Relaxed structures from a DFT study of interstitial F in amorphous In-Ga-Zn oxide (In:Ga:Zn = 3:2:1)

They can include metastable forms and reference structures, such as a clean host or a free molecule. Learned potentials proposed many of the starting structures, and made any amorphous part.

A periodic cell (FGa24In36O102Zn12, charge -1), relaxed in r2SCAN:
175
Lattice="12.9878 0 0 0 12.9878 0 0 0 12.9878" pbc="T T T"
In 0.213 4.365 0.107
O 10.166 11.461 0.113
O 0.644 11.801 0.12
O 8.961 9.194 0.43
Ga 10.282 0.311 0.459
O 0.659 2.395 0.816
O 12.304 9.466 0.773
In 2.674 11.926 0.83
O 2.916 5.81 0.948
Ga 0.407 8.024 0.951
Ga 4.215 4.468 1.064
O 5.451 0.615 1.154
In 7.386 1.447 1.206
O 10.546 6.763 1.345
O 5.642 5.558 1.445
O 0.115 6.214 1.448
O 6.558 8.117 1.419
O 7.526 3.565 1.463
O 11.561 3.998 1.532
In 8.612 7.505 1.638
In 5.909 10.147 1.609
Ga 12.493 11.2 1.566
O 9.537 1.436 1.809
Zn 9.305 10.508 1.824
O 11.699 12.955 1.908
O 3.939 10.82 2.035
O 7.587 11.297 2.172
In 11.866 2.094 2.252
In 2.064 2.458 2.322
Ga 11.529 5.618 2.384
O 1.538 8.312 2.373
O 4.02 3.229 2.472
O 2.769 0.434 2.593
In 1.945 6.318 2.799
O 10.934 10.621 2.811
O 0.876 10.975 2.852
Ga 7.316 4.444 3.049
In 5.583 7.115 3.034
In 4.816 0.675 3.118
O 1.47 4.327 3.125
O 7.661 6.248 3.181
O 8.912 8.454 3.499
O 6.937 1.222 3.577
O 0.524 1.714 3.594
O 5.338 9.254 3.631
Zn 9.08 1.71 3.679
Zn 10.847 12.336 3.711
O 3.835 6.365 3.889
Ga 0.874 9.323 3.867
Ga 3.842 10.482 3.879
O 12.342 8.133 4.006
In 1.317 12.714 4.027
Zn 4.07 4.36 4.11
In 7.41 12.029 4.106
O 10.957 2.448 4.242
O 8.529 3.533 4.153
O 11.062 5.485 4.175
O 5.324 11.88 4.241
O 5.991 4.319 4.376
In 10.64 9.173 4.357
O 9.218 12.948 4.548
O 2.657 9.15 4.607
Ga 8.271 7.209 4.801
Ga 10.14 4.022 4.917
O 12.37 12.64 4.88
Zn 1.165 4.406 5.013
O 1.225 6.381 5.044
O 2.909 11.714 5.048
O 4.624 1.442 5.087
O 6.424 7.545 5.297
In 6.567 2.495 5.43
Zn 12.286 6.74 5.358
Ga 6.108 9.382 5.369
O 7.609 10.4 5.43
In 12.432 1.71 5.594
O 2.954 3.729 5.599
O 0.317 10.132 5.561
O 10.507 10.739 5.708
In 2.927 7.376 5.752
Ga 3.077 1.914 5.9
O 8.193 5.688 5.945
O 1.513 0.953 5.966
O 9.476 8.025 6.057
Zn 4.619 12.203 6.225
O 0.007 3.632 6.27
Ga 12.099 11.412 6.284
Zn 9.233 0.251 6.5
In 6.139 5.665 6.484
O 4.888 10.131 6.495
O 8.234 1.927 6.59
In 2.025 10.555 6.658
O 10.283 3.798 6.776
O 4.094 6.072 6.838
O 11.113 0.597 6.917
O 5.716 3.614 7.041
In 9.019 9.883 6.982
O 11.511 6.281 7.07
Ga 11.902 4.518 7.437
O 2.541 8.688 7.389
O 5.852 0.062 7.476
In 9.418 6.256 7.529
O 3.305 1.939 7.741
In 3.601 4.2 7.672
O 0.229 11.699 7.751
O 8.771 11.889 7.825
O 3.076 11.97 7.909
Ga 8.884 2.939 8.005
In 1.635 0.502 8.107
Zn 4.36 9.573 8.225
O 7.375 9.579 8.388
O 10.646 9.998 8.418
O 0.034 1.796 8.474
O 6.173 6.217 8.627
Ga 11.367 0.949 8.682
In 5.228 1.68 8.71
O 8.573 4.635 8.656
In 6.754 11.649 8.715
O 1.961 4.472 8.969
O 7.243 2.335 9.227
O 12.153 4.359 9.238
O 9.359 7.527 9.165
Zn 1.807 8.408 9.199
O 10.051 2.086 9.327
O 0.178 7.431 9.406
Ga 9.733 11.374 9.421
Ga 0.698 3.207 9.49
O 4.703 3.668 9.498
In 11.348 8.387 9.549
In 6.717 4.407 9.622
O 3.877 8.398 9.687
O 5.039 10.808 9.669
Ga 12.967 11.345 9.652
O 11.269 12.413 9.709
Ga 5.073 7.026 9.815
Ga 8.018 8.607 9.828
O 1.623 10.272 9.788
In 3.213 11.966 10.209
O 1.121 12.814 10.206
F 2.319 2.239 10.264
O 8.084 12.358 10.275
O 4.673 0.556 10.408
Zn 12.984 5.843 10.418
O 9.084 9.983 10.698
In 3.129 4.214 10.831
O 6.502 8.013 10.807
O 12.218 10.053 10.818
In 8.057 1.436 10.937
O 3.992 6.112 11.031
In 10.96 3.071 11.127
O 0.086 2.855 11.215
In 4.804 9.589 11.427
O 10.905 7.653 11.528
O 6.472 5.026 11.596
O 8.984 3.247 11.68
O 1.446 5.348 11.688
Zn 1.203 9.987 11.761
O 11.503 5.029 11.857
O 3.142 10.799 12.01
In 0.626 0.919 12.115
In 8.118 11.248 12.201
O 11.377 1.26 12.319
In 4.624 1.468 12.329
O 6.602 2.284 12.254
In 10.765 9.564 12.329
Ga 2.869 6.905 12.395
O 1.447 8.117 12.402
Ga 10.289 6.249 12.521
O 2.716 0.624 12.619
O 3.807 3.398 12.629
O 6.205 10.638 12.593
O 8.438 0.311 12.728
Ga 7.685 4.136 12.676
In 6.148 6.814 12.695
O 4.385 8.026 12.757
O 8.461 6.004 12.932

A periodic cell (FGa24In36O102Zn12, charge -1), relaxed in HSE06:
175
Lattice="12.9878 0 0 0 12.9878 0 0 0 12.9878" pbc="T T T"
In 0.179 4.349 0.066
O 10.113 11.458 0.104
O 0.67 11.791 0.149
Ga 10.254 0.302 0.466
O 8.998 9.149 0.456
O 0.677 2.403 0.805
O 12.311 9.465 0.772
In 2.7 11.941 0.827
O 2.911 5.842 0.933
Ga 4.206 4.497 1.046
Ga 0.409 8.014 0.953
O 5.449 0.657 1.175
In 7.377 1.465 1.188
O 10.524 6.699 1.348
O 5.626 5.592 1.401
O 0.106 6.201 1.424
O 6.576 8.12 1.43
O 7.51 3.577 1.46
O 11.573 3.954 1.517
In 5.923 10.136 1.607
Ga 12.505 11.191 1.586
In 8.621 7.482 1.659
O 9.476 1.389 1.811
Zn 9.296 10.5 1.81
O 11.682 12.943 1.911
O 3.956 10.826 2.024
In 11.902 2.065 2.236
O 7.579 11.277 2.191
In 2.069 2.459 2.315
Ga 11.543 5.574 2.36
O 1.514 8.28 2.393
O 3.992 3.269 2.45
O 2.791 0.441 2.612
In 1.942 6.294 2.789
O 10.92 10.616 2.813
O 0.867 10.966 2.882
In 5.583 7.108 3.013
In 4.832 0.659 3.137
O 1.451 4.319 3.119
Ga 7.346 4.427 3.068
O 7.633 6.241 3.192
O 8.918 8.418 3.512
O 6.933 1.216 3.62
O 0.541 1.683 3.576
O 5.338 9.25 3.62
Zn 9.071 1.7 3.68
Zn 10.861 12.322 3.735
O 3.841 6.359 3.863
Ga 0.879 9.311 3.883
Ga 3.85 10.475 3.865
O 12.335 8.159 4.045
In 1.337 12.706 4.031
O 8.586 3.546 4.136
Zn 4.091 4.358 4.111
In 7.422 12.028 4.102
O 10.982 2.407 4.212
O 11.118 5.446 4.155
O 5.341 11.871 4.239
O 6.01 4.265 4.363
In 10.622 9.169 4.352
O 2.673 9.139 4.598
O 9.221 12.935 4.556
Ga 8.241 7.215 4.821
Ga 10.202 3.989 4.893
O 12.394 12.619 4.899
Zn 1.184 4.403 5.014
O 1.238 6.378 5.041
O 2.924 11.703 5.037
O 4.62 1.418 5.105
Zn 12.293 6.727 5.348
O 6.404 7.557 5.302
Ga 6.108 9.393 5.354
O 7.612 10.403 5.425
In 6.544 2.483 5.457
In 12.446 1.691 5.578
O 2.963 3.714 5.599
O 0.367 10.117 5.59
In 2.93 7.371 5.74
O 10.54 10.711 5.72
Ga 3.082 1.909 5.916
O 1.521 0.947 5.962
O 8.156 5.715 5.974
O 9.454 8.033 6.066
O 12.969 3.62 6.231
Zn 4.651 12.206 6.212
Ga 12.138 11.37 6.283
Zn 9.241 0.27 6.501
In 6.126 5.681 6.509
O 4.899 10.141 6.492
O 8.212 1.935 6.603
In 2.076 10.546 6.645
O 10.279 3.798 6.755
O 4.082 6.056 6.805
O 11.107 0.661 6.91
O 5.697 3.636 7.033
In 9.024 9.89 6.978
O 11.493 6.262 7.05
Ga 11.899 4.506 7.417
O 2.569 8.686 7.382
O 5.834 0.068 7.513
In 9.417 6.264 7.527
In 3.605 4.198 7.671
O 3.297 1.928 7.754
O 0.216 11.702 7.767
O 8.779 11.89 7.817
O 3.055 11.961 7.921
Ga 8.893 2.956 7.992
In 1.618 0.483 8.094
Zn 4.394 9.579 8.23
O 7.387 9.597 8.389
O 10.63 9.99 8.431
O 0.052 1.788 8.477
O 8.551 4.642 8.637
O 6.129 6.212 8.639
Ga 11.371 0.972 8.674
In 5.197 1.674 8.748
In 6.769 11.656 8.706
O 1.969 4.458 8.96
O 7.212 2.342 9.235
O 12.185 4.369 9.206
O 9.361 7.531 9.163
Zn 1.805 8.437 9.183
O 10.061 2.115 9.32
O 0.164 7.465 9.399
Ga 9.738 11.38 9.411
Ga 0.696 3.201 9.497
O 4.688 3.674 9.496
In 6.701 4.408 9.606
In 11.338 8.4 9.572
O 3.899 8.423 9.697
O 5.055 10.832 9.67
Ga 12.959 11.357 9.666
O 11.26 12.433 9.693
Ga 5.075 7.041 9.849
Ga 8.03 8.621 9.822
O 1.61 10.281 9.819
In 3.208 11.96 10.197
O 1.125 12.816 10.222
F 2.302 2.268 10.308
O 8.072 12.379 10.256
O 4.629 0.568 10.437
Zn 0.033 5.835 10.351
O 9.074 10.003 10.7
In 3.121 4.242 10.828
O 6.52 8.021 10.801
O 12.191 10.073 10.827
In 8.012 1.45 10.934
O 3.958 6.14 11.035
O 0.035 2.82 11.197
In 10.926 3.04 11.162
In 4.827 9.622 11.42
O 10.891 7.66 11.536
O 6.477 5.048 11.57
O 8.953 3.233 11.685
O 1.404 5.304 11.662
Zn 1.206 10.011 11.786
O 11.451 4.999 11.852
O 3.172 10.829 12.006
In 0.632 0.925 12.12
In 8.11 11.283 12.165
In 4.6 1.492 12.347
O 6.575 2.293 12.257
In 10.759 9.563 12.345
O 11.373 1.253 12.362
Ga 2.918 6.964 12.42
O 1.474 8.134 12.425
Ga 10.272 6.246 12.513
O 3.817 3.428 12.61
O 6.236 10.629 12.6
O 8.417 0.328 12.701
O 2.705 0.655 12.669
Ga 7.658 4.142 12.669
In 6.199 6.836 12.691
O 4.439 8.056 12.739
O 8.438 6.016 12.927
